Relaxed structures: WMo9

Films of WMo9 with (110) faces were cut to different thicknesses. Each has the bulk's composition, and bare surfaces. The in-plane lattice was held at the bulk's, and all atoms relaxed.

WMo9 (P4/mmm), relaxed in r2SCAN:
{"group": "P4/mmm", "cell": {"a": 3.149, "c": 15.795}, "sites": [["Mo", "1d", 0.5, 0.5, 0.5], ["Mo", "2g", 0, 0, 0.2004], ["Mo", "2g", 0, 0, 0.4], ["Mo", "2h", 0.5, 0.5, 0.1003], ["Mo", "2h", 0.5, 0.5, 0.3002], ["W", "1a", 0, 0, 0]]}

WMo9 (P4/mmm), relaxed in PBEsol:
{"group": "P4/mmm", "cell": {"a": 3.13, "c": 15.676}, "sites": [["Mo", "1d", 0.5, 0.5, 0.5], ["Mo", "2g", 0, 0, 0.2005], ["Mo", "2g", 0, 0, 0.4], ["Mo", "2h", 0.5, 0.5, 0.1005], ["Mo", "2h", 0.5, 0.5, 0.3003], ["W", "1a", 0, 0, 0]]}

The (110) surface of WMo9 (P4/mmm), 4.4 Å film, relaxed in r2SCAN:
20
Lattice="15.7884 0 0 0 4.4536 0 0 0 15.2156" pbc="T T F"
Mo 1.576 0 6.572
Mo 4.736 0 6.597
Mo 7.894 0 6.6
Mo 11.053 0 6.597
Mo 14.213 0 6.572
W 0 2.227 6.617
Mo 3.149 2.227 6.612
Mo 6.312 2.227 6.61
Mo 9.476 2.227 6.61
Mo 12.64 2.227 6.612
W 0 0 8.599
Mo 3.149 0 8.603
Mo 6.312 0 8.606
Mo 9.476 0 8.606
Mo 12.64 0 8.603
Mo 1.576 2.227 8.644
Mo 4.736 2.227 8.618
Mo 7.894 2.227 8.615
Mo 11.053 2.227 8.618
Mo 14.213 2.227 8.644

The (110) surface of WMo9 (P4/mmm), 4.4 Å film, relaxed in PBEsol:
20
Lattice="15.6755 0 0 0 4.4263 0 0 0 15.2156" pbc="T T F"
Mo 1.565 0 6.581
Mo 4.703 0 6.605
Mo 7.838 0 6.609
Mo 10.973 0 6.605
Mo 14.11 0 6.581
W 0 2.213 6.614
Mo 3.126 2.213 6.616
Mo 6.267 2.213 6.615
Mo 9.408 2.213 6.615
Mo 12.55 2.213 6.616
W 0 0 8.602
Mo 3.126 0 8.599
Mo 6.267 0 8.601
Mo 9.408 0 8.601
Mo 12.55 0 8.599
Mo 1.565 2.213 8.635
Mo 4.703 2.213 8.611
Mo 7.838 2.213 8.607
Mo 10.973 2.213 8.611
Mo 14.11 2.213 8.635

The (110) surface of WMo9 (P4/mmm), 6.6 Å film, relaxed in r2SCAN:
30
Lattice="15.7884 0 0 0 4.4536 0 0 0 17.4311" pbc="T T F"
Mo 1.567 0 6.548
Mo 14.221 0 6.548
Mo 4.738 0 6.57
Mo 7.894 0 6.567
Mo 11.051 0 6.57
W 0 2.227 6.592
Mo 3.159 2.227 6.569
Mo 6.312 2.227 6.579
Mo 9.476 2.227 6.579
Mo 12.629 2.227 6.569
W 0 0 8.716
Mo 3.158 0 8.716
Mo 6.315 0 8.716
Mo 9.474 0 8.716
Mo 12.63 0 8.716
Mo 1.584 2.227 8.716
Mo 4.735 2.227 8.716
Mo 7.894 2.227 8.716
Mo 11.053 2.227 8.716
Mo 14.205 2.227 8.716
W 0 2.227 10.839
Mo 1.567 0 10.883
Mo 4.738 0 10.861
Mo 7.894 0 10.864
Mo 11.051 0 10.861
Mo 14.221 0 10.883
Mo 3.159 2.227 10.862
Mo 6.312 2.227 10.852
Mo 9.476 2.227 10.852
Mo 12.629 2.227 10.862

The (110) surface of WMo9 (P4/mmm), 6.6 Å film, relaxed in PBEsol:
30
Lattice="15.6755 0 0 0 4.4263 0 0 0 17.4311" pbc="T T F"
Mo 1.562 0 6.563
Mo 4.707 0 6.582
Mo 7.838 0 6.58
Mo 10.969 0 6.582
Mo 14.113 0 6.563
W 0 2.213 6.599
Mo 3.142 2.213 6.583
Mo 6.27 2.213 6.589
Mo 9.405 2.213 6.589
Mo 12.533 2.213 6.583
W 0 0 8.716
Mo 3.136 0 8.716
Mo 6.269 0 8.716
Mo 9.406 0 8.716
Mo 12.54 0 8.716
Mo 1.573 2.213 8.716
Mo 4.702 2.213 8.716
Mo 7.838 2.213 8.716
Mo 10.974 2.213 8.716
Mo 14.103 2.213 8.716
Mo 4.707 0 10.849
Mo 10.969 0 10.849
W 0 2.213 10.832
Mo 3.142 2.213 10.848
Mo 6.27 2.213 10.843
Mo 9.405 2.213 10.843
Mo 12.533 2.213 10.848
Mo 1.562 0 10.868
Mo 7.838 0 10.851
Mo 14.113 0 10.868

The (110) surface of WMo9 (P4/mmm), 8.9 Å film, relaxed in r2SCAN:
40
Lattice="15.7884 0 0 0 4.4536 0 0 0 19.6467" pbc="T T F"
Mo 1.568 0 6.542
Mo 14.221 0 6.542
Mo 4.733 0 6.568
Mo 7.894 0 6.574
Mo 11.056 0 6.568
W 0 2.227 6.583
Mo 3.145 2.227 6.558
Mo 6.308 2.227 6.571
Mo 9.48 2.227 6.571
Mo 12.644 2.227 6.558
W 0 0 8.697
Mo 3.162 0 8.695
Mo 6.315 0 8.699
Mo 9.473 0 8.699
Mo 12.627 0 8.695
Mo 1.584 2.227 8.7
Mo 4.739 2.227 8.699
Mo 7.894 2.227 8.701
Mo 11.05 2.227 8.699
Mo 14.204 2.227 8.7
Mo 1.584 0 10.947
Mo 4.739 0 10.947
Mo 7.894 0 10.946
Mo 11.05 0 10.947
Mo 14.204 0 10.947
W 0 2.227 10.95
Mo 6.315 2.227 10.947
Mo 9.473 2.227 10.947
Mo 3.162 2.227 10.951
Mo 12.627 2.227 10.951
W 0 0 13.063
Mo 3.145 0 13.088
Mo 6.308 0 13.076
Mo 9.48 0 13.076
Mo 12.644 0 13.088
Mo 1.568 2.227 13.105
Mo 4.733 2.227 13.079
Mo 7.894 2.227 13.073
Mo 11.056 2.227 13.079
Mo 14.221 2.227 13.105

The (110) surface of WMo9 (P4/mmm), 8.9 Å film, relaxed in PBEsol:
40
Lattice="15.6755 0 0 0 4.4263 0 0 0 19.6467" pbc="T T F"
Mo 1.561 0 6.565
Mo 4.704 0 6.589
Mo 7.838 0 6.594
Mo 10.971 0 6.589
Mo 14.114 0 6.565
W 0 2.213 6.596
Mo 3.128 2.213 6.583
Mo 6.266 2.213 6.591
Mo 9.41 2.213 6.591
Mo 12.548 2.213 6.583
W 0 0 8.707
Mo 3.14 0 8.707
Mo 6.27 0 8.71
Mo 9.405 0 8.71
Mo 12.535 0 8.707
Mo 1.574 2.213 8.71
Mo 4.706 2.213 8.711
Mo 7.838 2.213 8.712
Mo 10.97 2.213 8.711
Mo 14.102 2.213 8.71
Mo 1.574 0 10.937
Mo 4.706 0 10.936
Mo 7.838 0 10.935
Mo 10.97 0 10.936
Mo 14.102 0 10.937
W 0 2.213 10.94
Mo 3.14 2.213 10.94
Mo 6.27 2.213 10.937
Mo 9.405 2.213 10.937
Mo 12.535 2.213 10.94
W 0 0 13.05
Mo 3.128 0 13.063
Mo 6.266 0 13.055
Mo 9.41 0 13.055
Mo 12.548 0 13.063
Mo 1.561 2.213 13.081
Mo 4.704 2.213 13.057
Mo 7.838 2.213 13.053
Mo 10.971 2.213 13.057
Mo 14.114 2.213 13.081
